Relaxed crystal structures

Fe4SI6 (C2), relaxed in r2SCAN+U+rVV10:
{"group": "C2", "cell": {"a": 11.389, "b": 12.094, "c": 8.063, "beta": 134.6}, "sites": [["Fe", "4c", 0.0341, 0, 0.7978], ["Fe", "4c", 0.2383, 0.2383, 0.2713], ["S", "2a", 0, 0.121, 0], ["I", "2b", 0, 0.1309, 0.5], ["I", "2b", 0, 0.6077, 0.5], ["I", "4c", 0.1872, 0.3899, 0.9861], ["I", "4c", 0.1992, 0.8484, 0.3859]]}

FeI3 (Fd-3m), relaxed in r2SCAN+U+rVV10:
{"group": "Fd-3m", "origin": 2, "cell": {"a": 14.459}, "sites": [["Fe", "16c", 0, 0, 0], ["I", "48f", 0.3256, 0.125, 0.125]]}

FeI (F-43m), relaxed in r2SCAN+U+rVV10:
{"group": "F-43m", "cell": {"a": 6.182}, "sites": [["Fe", "4a", 0, 0, 0], ["I", "4c", 0.25, 0.25, 0.25]]}

Fe3SI4 (P1), relaxed in r2SCAN+U+rVV10:
{"group": "P1", "cell": {"a": 11.565, "b": 11.581, "c": 11.585, "alpha": 60.09, "beta": 60.18, "gamma": 60.14}, "sites": [["Fe", "1a", 0, 0, 0], ["Fe", "1a", 0.0002, 0.7605, 0.6117], ["Fe", "1a", 0.1637, 0.3877, 0.616], ["Fe", "1a", 0.1657, 0.5918, 0.9995], ["Fe", "1a", 0.1671, 0.9984, 0.2078], ["Fe", "1a", 0.4065, 0.391, 0.205], ["Fe", "1a", 0.4087, 0.5914, 0.3717], ["Fe", "1a", 0.4129, 0.7558, 0.9992], ["Fe", "1a", 0.7915, 0.7614, 0.2073], ["Fe", "1a", 0.7952, 0.005, 0.3685], ["Fe", "1a", 0.797, 0.5947, 0.6093], ["Fe", "1a", 0.9983, 0.3897, 0.3682], ["S", "1a", 0.0132, 0.6086, 0.2189], ["S", "1a", 0.0133, 0.9172, 0.2212], ["S", "1a", 0.0161, 0.6091, 0.5264], ["S", "1a", 0.3209, 0.6101, 0.2205], ["I", "1a", 0.0173, 0.2578, 0.872], ["I", "1a", 0.0194, 0.2584, 0.2219], ["I", "1a", 0.019, 0.6111, 0.869], ["I", "1a", 0.2396, 0.2401, 0.4459], ["I", "1a", 0.2413, 0.8335, 0.851], ["I", "1a", 0.2443, 0.8333, 0.4481], ["I", "1a", 0.4033, 0.998, 0.9853], ["I", "1a", 0.4051, 0.3713, 0.6113], ["I", "1a", 0.4057, 0.372, 0.9844], ["I", "1a", 0.6414, 0.8382, 0.4471], ["I", "1a", 0.6645, 0.6136, 0.2212], ["I", "1a", 0.6648, 0.2615, 0.2224], ["I", "1a", 0.6682, 0.6111, 0.8679], ["I", "1a", 0.778, 0.3748, 0.6082], ["I", "1a", 0.7787, 0.9972, 0.9838], ["I", "1a", 0.7799, 0.9998, 0.6094]]}

Fe3S2I5 (I-4), relaxed in r2SCAN+U+rVV10:
{"group": "I-4", "cell": {"a": 9.048, "c": 16.841}, "sites": [["Fe", "8g", 0.1127, 0.1986, 0.0692], ["Fe", "4f", 0, 0.5, 0.9281], ["S", "8g", 0.2932, 0.0849, -0.0003], ["I", "4e", 0, 0, 0.1691], ["I", "8g", 0.2035, 0.4013, 0.1559], ["I", "8g", 0.5937, 0.2105, 0.154]]}
